Relaxed structures: amorphous SiO2/HfO2 with an oxide layer of 75% Ca and 25% Tm

Each slab has the added oxide between SiO2 below and HfO2 above. Learned potentials melted, quenched and relaxed it. DFT then relaxed only its middle, for up to 12 steps.

A slab (Ca6Hf24O105Si24Tm2), relaxed in r2SCAN:
161
Lattice="10.5 0 0 0 10.5 0 0 0 29" pbc="T T F"
O 0.8 4.905 5.385
O 2.121 7.28 5.369
O 0.813 2.128 5.731
O 10.127 7.461 5.74
O 3.674 9.359 5.674
O 4.831 1.484 5.779
O 3.021 3.514 5.846
Si 0.868 6.426 5.953
O 6.137 9.443 6.01
Si 1.425 3.586 6.134
O 0.05 10.174 6.143
Si 3.241 7.932 6.341
Si 4.831 10.38 6.253
Si 4.372 2.923 6.534
O 5.405 4.219 6.519
O 4.287 6.705 6.526
Si 9.913 8.779 6.694
O 6.742 6.724 6.762
Si 0.687 0.964 6.88
O 8.355 8.876 6.924
Si 6.857 8.357 7.006
Si 5.452 5.758 7.132
O 2.126 0.716 7.623
O 1.055 6.288 7.571
O 1.073 3.748 7.709
O 4.603 10.493 7.845
O 2.691 8.242 7.859
O 10.264 1.556 8.104
O 4.023 2.496 8.078
O 0.096 8.623 8.156
Si 3.498 0.993 8.475
Si 1.317 7.613 8.461
O 6.269 8.581 8.492
O 5.309 5.519 8.739
Si 0.381 2.865 8.863
O 9.734 3.73 9.601
O 1.521 2.49 9.992
O 3.15 4.587 9.961
O 1.188 7.24 10.024
Si 6.498 9.045 10.03
O 3.761 0.819 10.075
Si 4.359 5.672 10.055
O 3.63 7.115 10.149
O 6.511 0.226 10.182
O 7.628 8.237 10.813
Si 5.031 0.154 10.931
Si 2.206 3.701 10.925
O 5.074 9.003 10.873
Si 2.458 7.82 10.998
Si 9.835 4.334 11.124
Ca 9.778 7.88 11.092
O 2.137 9.357 11.052
O 0.918 4.571 11.423
O 5.202 5.53 11.393
O 9.054 5.697 11.361
O 9.328 3.061 12.048
Ca 2.483 0.766 12.234
O 2.987 3.118 12.177
Ca 7.093 6.316 12.207
O 4.801 0.638 12.421
O 2.237 7.167 12.515
Ca 4.303 4.658 13.217
O 10.369 8.332 13.217
Si 9.195 2.526 13.541
O 6.537 4.608 13.474
Si 1.421 8.131 13.605
O 10.157 1.211 13.842
O 2.288 9.497 13.814
O 7.663 2.144 13.943
Ca 5.856 0.391 14.353
O 2.144 1.791 14.52
Si 6.735 3.455 14.542
O 5.295 2.646 14.605
O 9.65 3.7 14.556
O 5.121 8.647 14.974
Si 0.761 1.163 15.053
O 7.543 7.16 15.165
O 1.41 7.524 15.16
Ca 9.493 8.479 15.395
Hf 3.587 2.664 15.664
O 1.069 4.703 15.823
O 3.989 4.664 15.83
Si 6.427 8.175 15.789
Tm 3.111 9.218 15.769
O 7.341 3.942 15.906
O 0.811 10.303 15.918
Si 10.332 3.724 16.023
O 7.369 9.599 15.96
O 4.248 0.648 16.051
O 0.271 2.152 16.286
Hf 1.219 6.354 16.943
Tm 7.763 5.698 17.005
O 9.753 6.893 17.101
O 5.958 7.238 17.105
O 2.997 7.472 17.194
O 9.547 4.149 17.382
O 3.111 2.371 17.525
Hf 4.289 5.718 17.654
O 9.479 9.453 17.653
Hf 7.641 0.072 17.866
O 6.006 4.755 17.943
O 5.794 9.626 17.925
O 2.529 10.001 17.873
Hf 0.517 0.348 18.039
O 2.435 5.04 18.021
O 6.302 1.638 18.059
Hf 4.351 0.628 18.222
O 9.123 1.387 18.375
O 0.968 7.206 18.932
O 7.817 7.059 19.027
O 0.97 1.955 19.113
Hf 9.6 8.036 19.098
Hf 9.669 3.172 19.231
Hf 2.518 3.364 19.24
Hf 6.075 8.135 19.248
Hf 2.663 8.355 19.195
Hf 5.94 3.26 19.256
O 4.338 7.118 19.31
O 7.742 9.605 19.649
O 4.258 1.978 19.651
O 7.84 3.963 19.692
O 4.268 4.477 19.675
O 0.676 9.625 19.666
O 0.712 4.357 19.772
O 4.219 9.669 19.774
O 2.527 3.172 21.345
O 6.024 3.174 21.346
O 9.526 3.168 21.349
O 2.526 8.42 21.36
O 6.025 8.421 21.361
O 9.525 8.417 21.359
O 2.527 0.446 21.548
O 2.526 5.698 21.545
O 9.529 5.696 21.546
O 6.029 0.446 21.55
O 9.527 0.441 21.553
O 6.032 5.698 21.55
Hf 0.777 4.583 21.831
Hf 4.278 4.586 21.831
Hf 7.779 4.584 21.834
Hf 0.778 9.831 21.844
Hf 4.277 9.833 21.844
Hf 7.776 9.831 21.846
Hf 2.528 1.922 22.93
Hf 6.028 1.922 22.931
Hf 9.528 1.917 22.932
Hf 2.528 7.165 22.94
Hf 6.029 7.167 22.942
Hf 9.529 7.164 22.94
O 0.78 3.212 23.301
O 4.274 3.214 23.301
O 7.773 3.21 23.303
O 0.778 8.459 23.316
O 4.276 8.459 23.316
O 7.773 8.458 23.317
O 0.778 0.774 23.362
O 4.278 0.775 23.361
O 7.778 0.772 23.366
O 0.777 6.018 23.361
O 4.277 6.019 23.36
O 7.783 6.018 23.364

A slab (Ca6Hf24O105Si24Tm2), relaxed in r2SCAN:
161
Lattice="10.5 0 0 0 10.5 0 0 0 29" pbc="T T F"
O 8.537 1.519 5.381
O 7.627 9.33 5.417
O 7.318 6.586 5.483
O 9.685 7.836 5.613
O 0.241 3.421 5.723
O 8.149 4.062 5.656
O 1.026 5.926 5.887
Si 9.214 2.897 6.04
O 5.529 4.662 6.028
Si 8.112 7.9 6.047
Si 7.677 0.293 6.111
Si 7.079 5.138 6.217
O 2.837 4.144 6.275
O 6.146 0.677 6.545
Si 1.261 4.443 6.525
Si 0.442 7.311 6.465
O 1.574 8.473 6.731
Si 4.309 4.074 6.953
O 4.557 2.524 7.266
O 8.451 0.153 7.529
O 9.367 2.627 7.638
O 7.882 7.853 7.668
O 7.405 5.312 7.809
Si 5.653 1.527 7.864
O 10.353 6.924 7.916
O 3.285 7.091 8.029
O 0.984 4.418 8.144
Si 2.449 8.462 8.115
Si 8.473 1.536 8.398
O 4.376 4.827 8.388
O 7.002 2.208 8.467
O 3.362 9.729 8.463
Si 7.291 6.694 8.657
O 5.745 7.101 8.805
Ca 9.625 4.736 8.907
Si 4.351 6.326 8.964
O 5.131 0.739 9.2
O 1.402 8.469 9.359
Si 0.058 7.577 9.466
O 9.119 1.243 9.805
Si 3.854 10.46 9.835
O 8.151 6.291 9.939
O 9.511 8.643 10.186
O 0.329 6.293 10.379
O 3.928 6.269 10.466
O 2.975 1.087 10.669
O 0.754 2.317 10.866
O 4.034 9.315 10.967
Si 9.859 1.553 11.187
O 3.378 3.576 11.352
Si 2.282 2.317 11.459
O 6.232 3.077 11.452
Ca 2.257 6.094 11.674
Si 9.299 9.126 11.726
O 8.854 2.63 11.921
Ca 9.287 5.792 11.858
O 9.965 0.131 11.953
O 7.698 9.293 12.139
Si 4.821 3.6 12.187
Si 7.338 2.574 12.543
O 0.675 4.591 12.569
Si 3.815 9.001 12.568
O 9.879 8.019 12.734
O 5.269 5.046 12.843
O 3.618 7.495 13.018
O 1.97 2.304 13.116
O 7.14 1.11 13.177
O 5.21 9.798 13.165
O 7.673 6.274 13.348
O 2.696 9.901 13.325
Si 6.813 10.024 13.267
O 4.681 2.595 13.394
Si 1.293 3.737 13.772
O 7.389 3.673 13.772
Si 6.619 5.167 13.788
Tm 3.795 0.964 14.247
O 2.369 4.617 14.625
Tm 9.165 7.337 14.663
O 7.181 9.555 14.808
Ca 3.858 6.327 14.94
O 0.197 3.484 14.965
O 0.756 6.849 15.044
O 6.08 5.481 15.278
Ca 1.639 9.144 15.587
O 5.465 0.88 15.746
O 8.881 5.435 15.899
Ca 8.749 3.042 15.962
O 2.79 0.754 16.065
Hf 0.725 5.248 16.094
O 9.549 8.713 16.138
Si 6.762 10.483 16.137
O 3.583 8.159 16.244
O 8.086 0.833 16.596
Hf 7.095 5.577 17.085
O 2.296 5.182 17.404
O 6.091 9.669 17.428
Hf 4.077 1.052 17.494
O 5.238 2.804 17.697
O 5.026 6.027 17.655
O 10.366 2.506 17.769
O 0.106 6.312 17.778
O 0.571 9.736 17.837
O 7.637 3.901 17.93
O 7.722 7.204 17.85
Hf 4.383 7.99 18.027
Hf 9.53 8.011 17.954
Hf 9.54 0.737 18.211
O 2.833 2.419 18.323
Hf 3.966 4.3 18.358
O 3.429 9.973 18.555
O 8.623 9.487 18.965
O 2.73 7.62 19.1
Hf 6.596 2.789 19.292
O 8.029 1.332 19.372
Hf 1.174 2.869 19.361
Hf 1.382 6.055 19.351
Hf 1.693 9.469 19.439
Hf 6.74 9.902 19.446
O 5.465 1.018 19.687
O 5.521 8.33 19.732
O 0.477 0.924 19.816
O 5.37 4.315 19.835
O 2.634 4.493 19.816
O 0.282 7.944 19.817
O 0.093 4.498 19.857
O 1.409 2.747 21.503
O 6.657 2.752 21.483
O 1.408 6.252 21.506
O 6.655 6.256 21.485
O 1.409 9.754 21.505
O 6.654 9.763 21.481
O 9.382 2.749 21.691
O 4.128 2.754 21.687
O 4.125 6.256 21.683
O 9.382 6.253 21.693
O 4.125 9.755 21.684
O 9.381 9.752 21.689
Hf -0.001 1 21.985
Hf 5.244 1.005 21.965
Hf 5.243 4.505 21.966
Hf 10.497 4.5 21.988
Hf 5.242 8.007 21.964
Hf 10.498 8.003 21.988
Hf 7.905 2.75 23.072
Hf 2.664 2.751 23.085
Hf 2.664 6.253 23.086
Hf 7.905 6.253 23.072
Hf 2.664 9.753 23.086
Hf 7.905 9.754 23.07
O 6.612 1.009 23.442
O 6.612 4.507 23.439
O 6.612 8.012 23.435
O 1.369 1.005 23.462
O 3.813 1.002 23.503
O 9.055 0.999 23.504
O 1.367 4.502 23.462
O 3.811 4.505 23.5
O 9.051 4.5 23.503
O 1.368 8.004 23.463
O 3.812 8.003 23.502
O 9.052 8.004 23.505

A slab (Ca6Hf24O105Si24Tm2), relaxed in r2SCAN:
161
Lattice="10.5 0 0 0 10.5 0 0 0 29" pbc="T T F"
O 0.289 7.352 5.45
O 8.168 8.371 5.448
O 7.539 0.433 5.608
O 5.524 9.154 5.58
O 8.546 5.795 5.657
O 2.95 8.216 5.654
O 7.878 3.098 5.984
Si 9.219 7.242 5.982
Si 7.068 9.426 6.05
O 3.415 0.221 6.31
Si 4.06 9.236 6.309
O 9.895 1.526 6.377
O 10.325 4.081 6.355
Si 1.636 7.568 6.376
Si 8.265 1.59 6.485
O 1.94 2.366 6.503
Si 8.732 4.411 6.476
Si 0.412 2.685 6.92
O 2.099 6.208 7.149
Si 2.875 1.327 7.354
O 9.375 7.399 7.6
O 1.203 8.597 7.566
O 7.112 9.356 7.682
O 4.313 8.902 7.86
O 4.19 2.051 8
O 8.316 4.594 8.02
O 7.849 1.303 8.064
O 9.588 9.929 8.313
Si 10.303 8.498 8.363
O 1.874 0.763 8.544
O 0.317 2.795 8.548
O 5.764 4.244 8.549
O 3.12 4.274 8.574
Si 2.657 5.803 8.623
Si 8.041 10.284 8.649
Si 4.426 3.384 8.902
O 3.954 6.67 9.079
Si 7.237 4.314 9.222
Si 4.101 8.256 9.286
Si 1.022 1.739 9.59
O 1.583 6.115 9.799
O 0.073 8.188 9.924
O 2.711 8.598 10.101
O 7.356 5.594 10.159
O 7.556 10.155 10.183
O 7.265 3.037 10.325
O 5.298 8.69 10.262
O 0.063 0.88 10.522
O 4.609 3.147 10.483
Si 1.449 7.578 10.503
O 2.035 2.493 10.637
Si 6.685 9.083 11.053
Si 5.939 2.793 11.347
O 7.6 7.804 11.255
O 5.784 1.207 11.641
Si 7.06 6.29 11.58
Ca 9.192 1.789 12.029
O 0.118 3.612 12.114
O 5.54 6.265 12.07
O 1.518 7.571 12.086
Ca 1.405 10.284 12.076
Si 1.622 3.012 12.168
Ca 3.968 7.94 12.422
O 6.176 9.477 12.551
O 3.674 10.186 12.637
O 6.038 3.558 12.726
O 2.561 4.235 12.732
O 8.119 5.738 12.678
Si 5.144 0.278 12.838
Ca 0.674 5.636 13.018
O 9.852 10.143 13.089
O 1.661 1.745 13.184
Tm 4.456 4.843 13.549
Si 8.468 6.058 14.234
O 3.864 6.776 14.165
O 9.593 7.249 14.202
O 5.426 0.911 14.281
O 8.905 2.062 14.275
O 9.477 4.78 14.555
Hf 9.601 9.195 14.689
Si 9.389 3.29 15.193
O 7.257 6.236 15.223
Ca 1.783 1.433 15.387
Tm 7.076 1.365 15.436
O 7.922 9.84 15.626
O 4.463 4.546 15.707
O 0.732 9.736 15.675
Ca 5.232 6.968 15.777
O 0.299 3.166 16.001
O 8.171 3.232 16.275
O 2.187 0.545 17.441
O 6.486 0.632 17.385
O 2.535 3.11 17.433
O 9.52 8.281 17.387
O 2.406 5.682 17.48
O 9.52 0.349 17.612
O 5.946 3.171 17.577
Hf 4.215 4.256 17.614
O 9.502 5.315 17.613
O 5.98 5.757 17.614
Hf 0.88 4.329 17.685
O 5.608 8.602 17.736
Hf 0.799 9.545 17.719
Hf 7.835 9.565 17.725
Hf 7.553 4.417 17.776
O 2.868 8.582 17.818
Si 4.245 9.102 18.533
Hf 2.425 1.687 18.993
Hf 6.058 1.696 19.009
O 0.571 2.789 18.991
Hf 9.527 6.873 18.969
O 7.913 2.814 19.075
Hf 2.486 6.832 19.129
O 0.768 7.968 19.142
O 7.755 8.003 19.127
Hf 9.488 1.531 19.187
O 4.226 2.593 19.236
Hf 6.034 6.93 19.204
O 4.305 0.041 19.303
O 4.202 5.449 19.478
O 0.805 5.459 19.516
O 0.752 0.221 19.563
O 7.758 0.205 19.558
O 7.709 5.517 19.556
O 4.263 7.971 19.723
O 2.504 1.324 21.203
O 6.001 1.321 21.202
O 9.504 1.319 21.202
O 2.497 6.572 21.198
O 6.003 6.57 21.199
O 9.506 6.569 21.2
O 2.502 4.046 21.393
O 6.004 4.044 21.393
O 9.503 4.041 21.389
O 2.504 9.298 21.394
O 6.003 9.294 21.391
O 9.503 9.294 21.39
Hf 0.752 5.164 21.681
Hf 4.253 5.162 21.681
Hf 7.755 5.161 21.682
Hf 0.754 10.414 21.685
Hf 4.254 10.415 21.686
Hf 7.754 10.412 21.684
Hf 2.503 2.579 22.786
Hf 6.003 2.577 22.785
Hf 9.503 2.577 22.784
Hf 2.502 7.827 22.782
Hf 6.003 7.827 22.781
Hf 9.503 7.826 22.782
O 4.249 6.537 23.149
O 0.753 1.286 23.157
O 4.254 1.287 23.158
O 7.753 1.285 23.153
O 0.751 3.728 23.211
O 4.252 3.728 23.211
O 7.755 3.728 23.212
O 0.753 6.535 23.155
O 7.755 6.535 23.152
O 0.752 8.977 23.211
O 4.253 8.977 23.211
O 7.752 8.976 23.21

A slab (Ca6Hf24O105Si24Tm2), relaxed in r2SCAN:
161
Lattice="10.5 0 0 0 10.5 0 0 0 29" pbc="T T F"
O 8.62 4.161 5.314
O 5.714 4.137 5.506
O 0.747 5.16 5.472
O 2.702 7.331 5.599
O 5.277 7.773 5.786
O 3.892 2.138 5.934
O 7.341 6.293 5.923
Si 7.195 4.681 5.984
Si 10.064 4.243 6.134
O 3.81 9.864 6.111
O 3.202 4.806 6.222
Si 2.022 5.938 6.189
Si 4.367 3.67 6.357
Si 3.845 8.242 6.354
O 0.061 2.708 6.483
Si 6.628 7.547 6.64
O 7.486 8.92 6.572
O 9.301 0.423 6.752
Si 3.911 0.792 6.892
Si 8.727 9.537 7.403
O 7.202 4.192 7.522
O 9.757 8.275 7.486
Si 9.943 1.676 7.607
O 9.688 4.899 7.585
O 1.394 6.51 7.571
O 2.667 0.768 7.903
O 5.21 1.019 7.888
O 4.679 3.568 7.946
O 3.847 7.892 7.958
O 6.277 7.185 8.207
Si 0.535 7.675 8.292
Si 8.517 4.153 8.442
O 1.433 8.998 8.536
O 8.979 2.593 8.559
O 0.371 0.977 8.738
Si 1.675 0.043 8.94
Si 5.148 2.332 8.875
O 8.257 10.079 8.854
Si 4.896 7.31 9.065
O 4.044 6.046 9.604
O 6.48 2.81 9.691
O 8.283 5.054 9.716
O 0.02 7.13 9.736
O 4.22 1.693 10.041
O 2.088 0.046 10.476
O 5.299 8.015 10.478
Si 8.337 10.187 10.468
O 1.681 5.301 10.625
Si 3.291 5.334 10.835
O 4.005 3.931 10.933
Si 0.548 6.417 11.088
O 7.683 8.849 11.07
O 9.786 10.372 11.14
O 7.493 0.942 11.159
Si 6.885 2.453 11.223
Si 8.196 5.192 11.296
Si 4.086 2.439 11.48
Si 6.505 7.881 11.611
O 7.134 6.349 11.685
O 7.761 3.696 11.831
O 9.725 5.568 11.786
Si 2.437 0.407 12.022
O 2.7 2.028 12.175
O 5.573 2.26 12.196
O 3.632 5.936 12.303
O 1.12 7.255 12.296
O 3.788 10.242 12.479
Si 10.055 0.055 12.767
Ca 3.515 8.182 12.908
O 1.169 10.472 12.937
O 5.947 8.418 13.003
O 9.417 1.398 13.387
O 9.232 9.327 13.489
Ca 6.985 10.475 13.552
Si 3.836 5.359 13.877
Ca 0.312 5.683 13.944
O 4.054 3.826 14.153
O 5.048 6.314 14.297
O 2.449 5.961 14.569
O 3.62 8.646 15.228
O 7.201 1.573 15.288
Hf 9.311 8.827 15.444
O 7.233 9.017 15.365
Tm 9.267 2.043 15.451
O 0.227 7.369 15.476
Ca 5.437 2.898 15.603
O 10.321 4.166 15.613
Hf 5.658 7.684 15.591
O 10.292 10.463 15.749
Hf 2.27 7.421 16.018
O 6.913 6.315 16.328
O 4 6.517 16.757
Ca 3.617 10.319 17.09
Ca 7.05 0.115 17.335
O 5.389 8.821 17.41
O 9.079 1.294 17.509
O 5.046 1.538 17.515
O 8.654 3.777 17.531
Hf 0.04 4.812 17.467
O 1.893 8.856 17.495
O 8.919 8.968 17.541
O 1.903 3.832 17.618
O 5.383 4.233 17.69
Hf 7.297 5.235 17.904
O 1.583 6.31 17.864
O 2.053 1.064 18.013
Tm 0.195 10.409 17.951
Hf 3.471 5.102 18.055
O 9.216 6.218 18.226
Hf 5.514 2.638 19.119
Hf 8.806 2.416 19.16
Hf 1.663 2.519 19.212
O 6.861 6.685 19.194
Hf 2.01 7.852 19.232
Hf 8.666 7.909 19.179
Hf 5.328 8.009 19.221
O 7.072 1.412 19.287
O 3.705 6.547 19.431
O 0.043 3.906 19.46
O 0.016 1.338 19.615
O 3.579 3.574 19.624
O 0.119 8.755 19.626
O 7.104 3.931 19.657
O 3.566 9.136 19.655
O 7.037 9.127 19.688
O 1.822 2.668 21.323
O 5.321 2.673 21.32
O 8.829 2.668 21.323
O 1.826 7.917 21.331
O 5.324 7.922 21.328
O 8.834 7.917 21.331
O 1.824 5.196 21.523
O 5.325 5.2 21.516
O 8.826 5.196 21.52
O 1.821 10.445 21.526
O 5.323 10.447 21.52
O 8.826 10.444 21.524
Hf 0.075 4.083 21.808
Hf 3.575 4.085 21.804
Hf 7.074 4.086 21.803
Hf 0.075 9.331 21.817
Hf 3.572 9.334 21.813
Hf 7.073 9.334 21.812
Hf 1.822 1.423 22.911
Hf 5.322 1.423 22.905
Hf 8.823 1.42 22.909
Hf 1.825 6.668 22.915
Hf 5.326 6.67 22.91
Hf 8.828 6.667 22.914
O 0.071 0.275 23.339
O 3.573 0.277 23.335
O 7.071 0.277 23.333
O 0.073 2.716 23.284
O 3.572 2.718 23.279
O 7.071 2.717 23.275
O 0.074 5.521 23.336
O 3.578 5.523 23.332
O 7.075 5.523 23.331
O 0.078 7.964 23.293
O 3.573 7.965 23.287
O 7.076 7.965 23.284

A slab (Ca6Hf24O105Si24Tm2), relaxed in r2SCAN:
161
Lattice="10.5 0 0 0 10.5 0 0 0 29" pbc="T T F"
O 6.755 5.609 5.411
O 3.919 6.022 5.401
O 9.316 6.219 5.419
O 10.026 8.776 5.418
O 8.464 3.611 5.586
O 1.366 6.71 5.584
O 8.96 0.891 5.8
Si 8.218 5.173 5.985
Si 10.4 7.28 5.986
O 2.693 2.35 6.098
Si 5.292 5.45 6.085
O 5.055 3.831 6.152
O 0.951 0.298 6.265
Si 9.948 10.167 6.268
Si 2.692 6.386 6.436
Si 8.991 2.382 6.505
O 4.995 1.237 6.793
Si 4.161 2.634 6.77
O 0.071 2.704 6.777
Si 1.38 1.749 6.864
O 3.12 7.67 7.33
O 5.299 9.043 7.404
O 2.547 5.173 7.529
O 5.401 6.365 7.452
O 8.339 5.241 7.604
O 10.437 7.407 7.616
O 9.418 9.768 7.766
Si 5.199 0.071 7.919
O 8.08 2.36 7.859
Si 4.609 7.704 7.987
O 3.86 3.095 8.292
O 1.715 1.569 8.427
O 6.625 0.3 8.626
Si 9.597 8.398 8.616
O 3.906 0.121 8.897
Si 3.162 4.442 8.857
O 8.208 7.57 8.885
Si 8.342 5.941 9.044
Si 7.495 1.602 9.168
O 1.907 9.307 9.198
Si 2.391 0.372 9.338
O 4.265 5.264 9.632
O 4.996 7.687 9.563
O 6.902 5.62 9.747
O 2.068 4.014 9.969
O 9.484 5.473 10.024
O 8.706 1.05 10.105
O 6.539 2.504 10.12
O 10.243 8.694 10.079
Si 5.461 6.169 10.187
O 1.223 6.65 10.22
Si 1.346 8.274 10.324
O 2.263 0.792 10.869
Si 10.449 6.079 11.187
Ca 6.492 9.263 11.34
Si 1.948 4.234 11.562
Si 8.945 1.095 11.736
O 5.351 6.485 11.712
O 2.114 8.444 11.739
Si 6.339 2.284 11.772
O 0.455 4.707 11.942
O 5.905 0.766 12.091
O 0.03 1.347 12.057
O 2.979 5.286 12.232
Si 1.661 1.34 12.27
O 7.953 2.27 12.334
O 9.949 7.094 12.276
O 2.276 2.865 12.385
O 5.417 3.415 12.45
O 8.549 10.157 12.359
Hf 3.697 7.284 12.693
O 5.126 8.617 12.948
Ca 0.132 9.15 13.042
O 2.041 0.475 13.543
Hf 4.004 4.198 13.787
Ca 7.09 0.314 14.234
O 4.665 6.022 14.218
O 3.102 8.081 14.488
O 2.165 4.301 14.813
Ca 10.242 4.91 14.874
Hf 5.472 8.119 14.941
O 7.425 8.531 14.869
O 4.437 2.613 14.978
O 0.528 8.026 15.031
O 9.306 0.012 15.337
Tm 3.382 0.614 15.313
O 9.82 2.774 15.287
O 5.211 9.987 15.393
O 8.782 6.403 15.838
Si 2.037 8.023 15.762
Si 9.144 1.544 16.042
Hf 9.238 8.482 15.959
O 7.499 1.685 16.181
O 2.27 9.53 16.417
O 1.917 1.618 16.593
Tm 5.592 2.813 16.747
Hf 1.966 3.606 16.653
O 2.34 6.839 16.751
O 5.564 7.413 16.83
Hf 7.322 6.413 17.154
O 6.294 4.702 17.435
O 4.782 1.077 17.476
O 9.865 1.29 17.537
O 3.641 3.951 17.521
O 0.399 4.548 17.455
O 10.457 8.872 17.575
O 8.055 8.25 17.671
Hf 1.14 0.101 17.807
Ca 6.247 9.761 17.869
Ca 3.938 6.185 18.136
O 8.218 5.82 18.824
O 2.476 0.476 19.097
O 8.217 3.263 19.195
Hf 9.956 4.774 19.214
Hf 9.379 8.592 19.315
O 8.081 10.252 19.261
Hf 4.234 1.221 19.41
Hf 9.089 1.475 19.464
Hf 6.615 4.598 19.485
O 5.432 2.982 19.735
O 5.629 6.289 19.707
O 0.065 10.2 19.741
O 0.165 2.962 19.848
O 10.491 6.666 19.779
O 5.308 10.195 19.808
O 4.1 1.317 21.474
O 9.35 1.323 21.472
O 4.104 4.818 21.474
O 9.353 4.824 21.473
O 4.106 8.323 21.477
O 9.357 8.316 21.475
O 1.375 1.317 21.668
O 6.624 1.319 21.671
O 1.379 4.818 21.67
O 6.628 4.819 21.669
O 1.383 8.317 21.668
O 6.631 8.316 21.67
Hf 0.261 3.068 21.955
Hf 5.51 3.069 21.958
Hf 0.263 6.569 21.959
Hf 5.514 6.568 21.959
Hf 0.263 10.066 21.955
Hf 5.511 10.067 21.959
Hf 2.846 1.316 23.057
Hf 8.095 1.318 23.056
Hf 2.846 4.816 23.058
Hf 8.098 4.818 23.058
Hf 2.849 8.317 23.06
Hf 8.1 8.317 23.058
O 4.137 3.067 23.427
O 9.388 3.071 23.424
O 4.141 6.565 23.428
O 9.391 6.568 23.43
O 4.141 10.069 23.432
O 9.39 10.07 23.423
O 1.697 3.066 23.484
O 6.947 3.07 23.485
O 1.699 6.568 23.488
O 6.951 6.567 23.487
O 1.698 10.066 23.484
O 6.949 10.066 23.485

A slab (Ca6Hf24O105Si24Tm2), relaxed in r2SCAN:
161
Lattice="10.5 0 0 0 10.5 0 0 0 29" pbc="T T F"
O 10.09 9.16 5.335
O 9.346 1.275 5.419
O 10.116 6.56 5.404
O 9.196 4.045 5.55
O 2.081 8.043 5.644
Si 0.441 7.893 5.916
O 7.469 5.895 6.085
Si 9.2 10.285 6.111
Si 9.087 5.543 6.196
O 4.703 9.292 6.234
O 7.614 9.796 6.207
Si 9.341 2.633 6.34
O 5.853 1.203 6.401
O 4.55 5.86 6.391
Si 3.198 8.731 6.716
Si 6.062 10.117 6.746
O 5.995 3.833 6.862
Si 6.083 5.442 6.858
O 0.166 2.857 7.242
Si 6.465 2.39 7.344
O 8.076 2.392 7.319
O 2.293 9.936 7.311
O 10.027 10.475 7.516
Si 3.392 6.002 7.592
O 0.282 7.858 7.558
O 1.754 5.787 7.659
O 9.614 5.577 7.772
O 3.493 7.612 7.869
Si 1.002 10.329 8.21
O 6.267 6.156 8.301
Si 0.398 6.431 8.368
O 6.15 9.936 8.363
O 3.85 4.76 8.562
O 1.461 1.271 8.791
Si 0.568 2.601 8.784
O 6.029 2.026 8.862
O 1.473 3.768 9.398
Si 6.375 0.599 9.48
O 0.783 9.453 9.573
O 9.791 2.335 9.775
Si 3.025 4.096 9.835
Si 6.971 6.379 9.751
O 8.149 7.443 9.77
O 0.509 6.796 9.943
O 7.905 0.417 10.028
O 3.736 2.666 10.247
O 7.482 4.894 10.26
Si 0.772 8.251 10.616
O 5.463 0.529 10.794
Si 8.828 1.56 10.796
O 5.86 6.942 10.838
O 2.998 5.184 10.971
Si 4.164 1.471 11.24
O 3.064 0.297 11.253
Ca 7.396 8.729 11.272
O 2.221 8.233 11.393
O 7.805 2.584 11.491
Si 7.421 4.172 11.696
O 10.153 8.577 11.832
O 9.588 0.67 11.921
O 5.822 4.243 12.148
Tm 4.36 6.189 12.161
Si 2.702 9.581 12.241
O 4.485 2.05 12.711
Si 10.293 9.994 12.782
O 8.338 4.749 12.866
O 1.368 10.168 12.935
O 7.736 7.885 13.302
O 3.807 9.071 13.267
Si 4.931 3.488 13.357
Ca 9.604 6.491 13.432
O 3.734 4.527 13.585
O 5.365 6.613 14.023
O 9.727 9.875 14.262
Si 6.671 7.419 14.421
O 5.808 3.38 14.699
Ca 8.082 3.688 14.973
O 7.541 1.472 15.238
O 10.118 5.025 15.193
O 6.181 8.807 15.186
Hf 4.129 9.354 15.336
O 4.509 0.907 15.435
O 1.301 2.774 15.413
O 7.563 6.432 15.418
O 0.013 7.604 15.482
O 2.207 10.342 15.462
Ca 4.239 5.287 15.702
Tm 8.012 10.028 15.665
O 3.468 7.534 16.034
Si 0.411 3.937 16.128
Hf 0.589 9.401 16.104
Hf 2.741 1.718 16.3
Hf 5.998 1.871 16.429
Hf 9.099 6.692 16.611
O 4.118 3.152 16.807
O 9.621 3.356 16.934
O 9.784 0.076 16.983
O 1.467 4.652 17.144
O 6.89 3.527 17.287
O 4.117 9.706 17.334
O 8.639 8.394 17.401
O 6.89 0.125 17.46
O 1.587 8.952 17.781
O 4.515 5.62 18.049
Hf 3.447 7.71 18.022
O 1.962 1.393 18.089
O 8.757 5.82 18.363
O 5.186 1.657 18.546
Hf 8.583 3.64 18.648
Hf 5.086 3.714 18.653
O 5.243 8.056 18.739
Hf 8.652 10.336 18.789
Hf 5.352 10.132 18.944
O 1.873 6.688 18.998
O 8.695 1.738 19.059
Hf 1.8 4.765 19.093
Hf 1.676 10.347 19.231
Ca 6.47 6.528 19.492
O 6.83 4.188 19.733
O 10.46 4.259 19.706
O 10.354 9.479 19.743
O 3.412 3.841 19.789
Ca 10.109 6.942 19.799
O 3.391 9.528 19.775
O 7.106 9.46 19.801
O 5.216 0.245 21.429
O 8.716 0.25 21.426
O 1.704 0.251 21.424
O 1.699 5.498 21.421
O 5.215 5.495 21.423
O 8.703 5.501 21.424
O 1.704 2.975 21.615
O 5.207 2.969 21.613
O 8.705 2.974 21.617
O 1.71 8.225 21.611
O 5.212 8.222 21.616
O 8.711 8.223 21.621
Hf 3.456 4.088 21.902
Hf 6.956 4.092 21.907
Hf 10.454 4.093 21.905
Hf 3.461 9.341 21.908
Hf 6.963 9.341 21.91
Hf 10.46 9.345 21.908
Hf 1.705 1.508 23.006
Hf 5.208 1.507 23.008
Hf 8.708 1.507 23.008
Hf 1.707 6.758 23.001
Hf 5.21 6.755 23.005
Hf 8.709 6.755 23.009
O 3.458 0.216 23.375
O 6.964 0.217 23.379
O 10.461 0.217 23.382
O 3.457 2.657 23.433
O 6.954 2.658 23.436
O 10.455 2.659 23.434
O 3.457 5.465 23.367
O 6.958 5.465 23.381
O 10.454 5.467 23.377
O 3.458 7.905 23.433
O 6.958 7.907 23.438
O 10.463 7.908 23.434
